Relaxed structures: amorphous Ta45Si35Y15Sc5 oxynitride with 40% N

A learned potential made each cell by melting and quenching, and set its density. DFT then relaxed only the atoms.

A cell of the glass (N20O30ScSi10Ta13Y4), relaxed in r2SCAN:
78
Lattice="10.1908 0 0 0 10.1908 0 0 0 10.1908" pbc="T T T"
O 6.163 1.078 0.029
O 3.892 0.221 0.112
O 7.304 6.791 0.089
Ta 3.023 5.766 0.529
Y 7.695 2.645 0.944
O 4.091 4.113 0.898
O 9.121 4.474 0.917
N 9.736 7.223 0.933
O 2.561 7.686 1.239
O 8.747 9.873 1.329
N 0.781 1.635 1.43
N 1.499 5.223 1.466
Ta 4.998 0.69 1.808
Ta 8.288 6.139 1.821
O 6.858 4.72 2.109
O 4.451 6.258 2.236
N 5.746 2.339 2.308
Sc 0.347 3.541 2.282
Ta 1.065 7.267 2.425
Ta 5.062 4.109 2.465
Ta 9.794 0.524 2.654
N 3.338 0.818 2.723
O 8.905 2.344 2.73
O 7.024 7.29 2.786
N 0.955 9.168 3.097
N 5.791 9.652 3.13
N 9.546 6.166 3.327
Ta 5.256 7.613 3.273
O 2.035 6.575 3.881
Ta 2.403 0.014 4.048
N 3.968 3.836 4.109
O 8.694 0.136 4.227
N 1.034 1.456 4.539
N 3.87 8.776 4.627
O 0.114 4.101 4.763
Si 9.625 5.613 4.912
N 5.33 6.591 4.923
Ta 5.371 10.185 5.029
O 5.834 1.86 5.143
O 3.606 0.936 5.568
Ta 4.261 2.855 5.609
O 8.137 5.483 5.587
Y 2.994 6.968 5.641
Si 8.589 10.163 5.817
Ta 0.534 2.597 5.903
O 0.346 6.462 6.002
N 6.955 9.563 6.13
Ta 6.389 5.844 6.225
O 9.591 8.959 6.285
N 9.168 1.473 6.564
N 5.312 4.268 6.705
O 2.388 2.999 6.768
Si 0.259 7.81 6.989
O 1.834 8.233 7.088
O 9.807 3.71 7.617
N 6.344 7.128 7.702
Si 6.504 8.929 7.701
Si 8.826 2.41 8.002
N 5.022 9.678 8.042
O 7.203 2.782 8.102
Si 5.762 3.527 8.191
Si 2.767 2.852 8.449
O 9.745 7.32 8.371
N 4.474 2.373 8.479
O 7.735 9.223 8.742
O 1.812 1.651 8.929
Si 4.963 0.76 9.141
O 2.4 4.235 9.145
O 6.07 4.774 9.205
O 2.052 6.591 9.223
Si 6.063 6.445 9.312
Y 2.767 8.666 9.274
Y 0.267 5.335 9.406
N 9.253 1.878 9.517
N 0.606 9.665 9.661
O 4.603 6.945 9.757
Ta 9.205 8.717 9.934
Si 0.561 1.2 9.969

A cell of the glass (N20O30ScSi10Ta13Y4), relaxed in r2SCAN:
78
Lattice="10.1908 0 0 0 10.1908 0 0 0 10.1908" pbc="T T T"
N 4.124 5.267 0.104
O 2.055 2.96 0.224
N 9.721 7.332 0.18
N 8.423 9.732 0.288
O 8.838 4.38 0.373
O 3.854 8.084 0.462
Si 8.245 8.007 0.57
N 1.49 0.099 0.785
O 9.939 1.859 1.043
Ta 5.627 8.222 1.315
Y 1.531 8.009 1.376
O 7.458 2.157 1.588
Ta 1.745 1.726 1.718
O 5.792 10.042 1.737
Ta 5.555 2.104 1.833
Ta 8.948 3.483 1.848
Si 4.339 5.148 1.799
O 3.601 1.581 2.145
O 5.496 4.009 2.062
N 7.523 7.612 2.116
N 5.082 6.579 2.499
O 0.645 3.781 2.639
Y 8.222 0.245 2.676
O 3.098 4.709 2.762
O 10.157 9.135 2.92
O 8.102 4.753 3.036
O 1.294 6.638 3.017
Ta 6.87 6.127 3.272
O 2.662 9.146 3.345
N 5.731 1.746 3.721
O 9.104 2.117 3.727
N 1.391 1.151 3.823
Ta 1.501 5.046 3.827
Si 1.199 9.601 3.877
Sc 3.852 0.714 4.155
O 7.778 9.461 4.541
Si 0.184 2.021 4.746
O 5.801 4.691 4.773
O 7.045 6.903 4.956
O 10.154 5.793 5.08
N 3.843 2.472 5.381
Ta 5.734 2.864 5.366
O 0.845 9.038 5.399
N 1.05 3.409 5.496
O 2.901 5.121 5.495
N 5.102 9.538 5.522
Y 9.042 7.849 5.615
Si 6.766 9.917 5.734
Y 4.851 6.444 5.861
N 9.786 1.127 6.112
N 6.966 1.376 6.133
Si 2.725 3.528 6.077
N 8.547 3.557 6.685
Ta 9.966 4.683 6.737
O 2.899 0.116 6.832
Si 8.399 1.865 6.9
Si 4.331 9.551 7.033
Ta 0.993 0.104 7.091
N 7.471 8.973 7.088
O 5.686 3.399 7.345
O 9.662 6.596 7.541
O 4.036 8.003 7.472
N 2.948 3.344 7.823
O 4.65 5.663 7.857
N 0.19 9.093 8.317
O 5.226 10.171 8.295
O 0.606 4.198 8.378
O 8.312 1.195 8.464
N 0.924 1.489 8.484
Ta 7.054 9.769 8.704
Si 1.602 3.006 8.844
Ta 4.598 3.804 8.777
Si 0.196 7.38 8.823
Ta 3.653 6.86 9.144
N 1.828 6.955 9.115
Ta 10.09 0.437 9.862
N 6.665 8.051 9.863
O 5.045 2.514 10.08

A cell of the glass (N21O30Sc2Si10Ta13Y4), relaxed in r2SCAN:
80
Lattice="10.2654 0 0 0 10.2654 0 0 0 10.2654" pbc="T T T"
Ta 2.447 1.263 0.191
Si 7.011 2.465 0.24
Ta 6.205 10.153 0.284
N 5.818 3.75 0.437
N 8.669 2.771 0.508
O 9.423 6.845 0.471
N 8.091 9.309 0.575
N 6.302 6.472 0.663
O 4.074 10.178 0.71
N 1.026 0.491 1.121
N 6.177 1.526 1.464
O 2.405 7.825 1.471
N 3.366 2.584 1.573
Ta 9.674 9.872 1.695
Si 5.073 2.824 1.804
O 5.842 8.774 1.891
Y 0.848 6.283 1.999
O 0.887 3.717 2.144
Ta 3.731 8.825 2.145
Si 6.032 7.113 2.244
Y 9.198 3.086 2.674
Si 2.396 3.492 2.658
O 2.913 5.052 2.805
O 0.034 8.54 2.805
N 8.887 0.797 2.898
O 7.172 6.532 3.229
N 4.598 7.215 3.151
O 5.237 3.303 3.353
O 9.577 5.445 3.423
O 3.203 9.543 3.783
O 7.644 3.982 4.099
Si 8.108 5.558 4.134
O 2.274 2.946 4.219
Ta 3.316 6.231 4.349
Si 8.158 0.369 4.375
N 1.537 6.865 4.372
O 6.716 1.148 4.499
Y 1.094 9.228 4.707
N 7.683 9.063 4.773
Ta 6.055 2.843 5.195
O 9.468 0.908 5.309
Y 5.285 9.06 5.26
Si 3.051 3.319 5.63
Ta 0.251 6.101 5.691
N 8.467 6.117 5.718
N 3.535 4.932 5.759
N 4.367 2.288 5.923
O 9.96 3.874 5.889
O 3.973 7.348 5.887
O 10.117 8.041 6.012
O 6.102 4.74 6.071
O 1.622 0.583 6.209
Ta 8.099 8.184 6.406
Ta 0.213 2.133 6.482
N 7.269 2.476 6.741
N 6.31 7.486 6.698
N 1.988 2.946 6.95
O 4.42 10.089 6.911
Ta 5.079 6.044 6.969
Sc 8.016 4.427 7.091
O 7.948 9.938 7.348
Ta 3.182 1.1 7.383
N 1.069 5.98 7.361
Si 7.819 1.236 7.799
N 9.493 1.801 8.137
O 8.806 7.404 8.345
O 6.747 5.428 8.546
Sc 2.496 4.102 8.748
N 9.438 4.438 8.766
O 4.349 5.432 8.846
O 2.349 0.193 8.859
O 3.593 2.373 8.912
Ta 0.042 6.059 9.013
N 6.876 1.268 9.25
O 6.168 8.663 9.322
Si 9.765 2.908 9.48
O 1.136 2.757 9.761
Si 5.757 5.227 9.848
Ta 7.71 7.635 9.933
O 1.475 5.506 10.102

A cell of the glass (N21O32ScSi11Ta13Y5), relaxed in r2SCAN:
83
Lattice="10.4174 0 0 0 10.4174 0 0 0 10.4174" pbc="T T T"
O 7.616 1.044 0.122
N 1.403 4.399 0.135
N 5.425 2.845 0.58
O 7.241 5.568 0.754
O 10.332 6.819 0.886
O 9.848 0.08 1.026
O 4.065 0.541 1.071
O 4.683 5.465 1.149
Ta 9.235 1.824 1.306
Ta 8.353 6.848 1.502
Si 1.634 3.791 1.705
Y 4.797 7.622 1.746
Ta 0.559 8.923 1.693
Si 4.443 2.031 1.75
O 2.218 7.741 1.91
N 0.526 2.468 2.167
N 3.206 3.157 2.183
N 6.934 7.766 2.505
N 7.955 2.567 2.774
N 1.449 5.086 2.83
N 9.475 8.425 2.817
N 1.474 10.147 2.836
N 8.913 5.32 2.874
O 7.518 10.416 2.851
Si 2.195 6.594 3.096
Ta 4.343 4.642 3.188
N 5.253 1.708 3.258
O 6.225 4.571 3.444
Si 7.895 8.891 3.35
Si 6.937 1.374 3.501
Si 7.809 4.143 3.458
N 3.842 6.46 3.473
Ta 1.152 1.338 3.7
Ta 10.347 5.24 4.231
O 1.112 6.944 4.28
O 10.142 0.753 4.742
N 3.662 4.062 4.94
N 0.639 3.479 4.997
O 8.428 4.049 5.005
O 2.626 1.71 5.061
N 7.841 8.883 5.075
N 6.888 1.231 5.27
Ta 4.818 1.583 5.332
Y 0.03 8.567 5.399
Si 2.243 3.317 5.526
O 9.635 6.395 5.679
O 2.202 8.866 5.681
N 4.731 10.159 5.917
Sc 9.484 2.315 6.024
O 6.019 5.148 6.25
Ta 6.772 9.831 6.263
O 3.665 6.561 6.661
Ta 3.685 8.511 6.658
O 4.851 2.661 6.805
Ta 4.347 4.779 6.815
Y 8.025 5.481 6.824
O 2.366 3.691 7.105
O 5.774 8.314 7.225
O 9.135 3.714 7.532
O 10.293 1.371 7.586
O 0.198 8.768 7.698
O 7.688 9.704 7.996
N 2.971 8.926 8.401
O 4.457 4.674 8.748
Y 1.361 2.749 8.827
O 6.633 6.275 8.808
Si 1.371 8.33 8.756
O 5.486 0.972 9.031
O 1.273 6.724 9.065
Ta 6.64 8.15 9.06
Y 9.528 10.36 9.095
Si 8.833 3.708 9.152
O 2.618 1.127 9.304
N 7.154 3.448 9.26
O 9.461 5.227 9.448
Ta 4.025 10.38 9.655
Si 6.474 2.004 9.936
N 9.705 2.566 10.041
Ta 5.754 4.723 10.141
N 5.187 8.666 10.127
O 0.923 9.139 10.116
Si 0.484 5.763 10.151
O 8.155 8.104 10.261

A cell of the glass (N20O31Sc2Si9Ta13Y5), relaxed in r2SCAN:
80
Lattice="10.2743 0 0 0 10.2743 0 0 0 10.2743" pbc="T T T"
O 3.028 9.01 0.295
O 6.666 6.663 0.363
O 9.155 7.821 0.381
Ta 5.21 2.646 0.513
O 1.569 4.561 0.593
Si 8.209 6.45 0.697
Y 4.954 7.763 0.982
O 3.378 6.234 1.076
N 9.555 2.498 1.155
O 6.712 3.696 1.311
N 1.626 1.108 1.353
O 3.912 3.623 1.613
Si 2.813 4.822 1.647
O 6.421 9.343 1.691
O 1.231 8.036 1.832
O 5.4 1.469 2.168
Ta 2.249 9.719 2.214
N 9.039 10.025 2.172
N 8.547 6.524 2.37
Ta 9.664 8.203 2.416
Ta 0.189 1.446 2.694
Si 5.516 10.214 2.705
N 4.102 9.246 2.919
Sc 6.75 2.942 3.245
O 2.264 5.044 3.159
N 1.106 10.204 3.661
N 8.479 1.835 3.765
N 0.449 3.141 3.842
N 7.943 4.439 4.092
Ta 8.242 10.149 4.082
Ta 7.79 6.403 4.223
O 6.009 7.08 4.165
N 6.294 10.264 4.246
N 8.899 8.209 4.253
Si 1.672 4.199 4.437
Si 9.132 3.262 4.484
O 5.483 2.489 4.823
O 2.919 3.235 4.891
Ta 4.688 8.442 4.883
O 3.772 0.013 5.315
N 3.328 7.477 5.579
Si 4.279 3.151 5.702
N 1.185 5.2 5.74
O 8.941 0.028 5.824
O 9.196 3.111 6.102
O 8.359 6.366 6.084
Ta 5.698 0.779 6.158
O 4.757 4.621 6.24
O 1.008 8.471 6.258
Ta 2.147 10.024 6.355
N 5.707 9.095 6.543
O 0.853 1.125 6.681
Ta 1.887 6.671 6.702
Y 9.151 8.317 6.842
N 4.326 2.042 6.999
O 7.206 1.33 7.054
Ta 9.342 1.434 7.349
Y 9.371 4.877 7.453
Ta 5.496 4.977 7.942
O 7.222 4.478 8.022
O 0.256 6.749 8.028
O 5.435 6.821 8.023
N 2.865 9.789 7.999
Si 5.987 8.357 8.059
O 2.786 6.221 8.284
O 7.577 8.328 8.355
O 9.309 0.007 8.544
Si 3.694 2.43 8.538
O 2.159 2.83 8.545
N 9.544 2.846 8.727
N 4.693 3.75 9.204
N 5.352 9.161 9.387
Si 3.813 9.902 9.395
N 4.088 1.293 9.788
Y 1.55 6.744 10.001
O 6.993 1.746 10.056
Y 7.732 9.764 10.13
Sc 1.059 2.638 10.174
O 8.833 5.168 10.166
Ta 8.339 3.19 10.267

A cell of the glass (N20O30ScSi10Ta13Y4), relaxed in r2SCAN:
78
Lattice="10.1908 0 0 0 10.1908 0 0 0 10.1908" pbc="T T T"
O 8.209 4.934 0.049
N 8.362 2.133 0.134
N 5.882 3.634 0.214
Si 5.259 5.179 0.212
Si 7.851 6.5 0.451
O 3.692 8.609 0.5
N 5.829 0.972 0.59
N 1.023 6.624 0.588
O 7.049 9.058 0.724
Ta 4.377 2.182 0.814
O 3.785 5.269 0.874
N 6.195 6.407 1.005
O 1.159 9.26 1.101
Ta 7.706 0.574 1.258
Si 2.697 9.456 1.514
N 3.129 0.878 1.608
N 8.791 7.058 1.779
Ta 0.308 6.148 2.276
O 4.252 3.002 2.532
Si 5.893 6.481 2.72
O 7.495 2.032 2.807
N 1.648 4.711 2.93
N 8.606 9.901 3.033
N 9.343 4.457 3.051
Ta 3.559 4.707 3.149
O 4.327 6.496 3.159
O 2.713 9.034 3.161
O 6.294 4.97 3.322
O 6.718 7.599 3.506
Ta 7.687 3.696 3.585
Ta 8.566 8.159 3.597
N 0.404 7.561 3.653
Y 2.771 1.276 3.779
Si 0.53 3.805 3.91
O 0.703 2.185 3.954
Si 1.714 8.429 4.352
N 3.485 3.956 4.84
Y 8.982 0.943 5.062
O 1.506 9.83 5.236
O 4.423 1.469 5.43
N 8.191 3.299 5.393
N 2.356 7.246 5.435
N 0.511 4.363 5.544
O 4.535 8.859 5.53
O 8.565 8.271 5.599
O 6.994 0.675 5.805
Si 4.02 2.932 6.04
Si 3.83 7.563 6.247
O 4.751 6.255 6.265
Ta 1.22 5.851 6.381
Ta 5.586 10.053 6.608
O 2.664 2.381 6.893
O 5.066 3.74 7.006
Ta 8.75 4.274 6.968
N 7.186 5.716 7.069
O 9.687 6.178 7.109
O 9.406 0.63 7.238
Si 5.534 5.285 7.294
Ta 7.939 7.501 7.359
Y 2.243 10.022 7.505
N 6.498 8.719 7.721
O 3.46 8.058 7.754
N 2.197 5.181 7.895
O 4.48 0.401 8.08
N 10.118 3.308 8.247
O 7.551 3.384 8.186
Ta 1.885 3.323 8.345
O 0.984 8.435 8.583
O 5.037 5.724 8.824
Ta 9.649 1.418 8.885
O 1.332 1.19 8.986
N 8.493 7.382 9.281
Y 2.871 6.756 9.534
O 3.111 2.96 9.72
Sc 5.482 9.372 9.778
Si 7.48 3.497 9.851
Ta 10.168 8.228 10.114
O 9.247 10.062 10.154
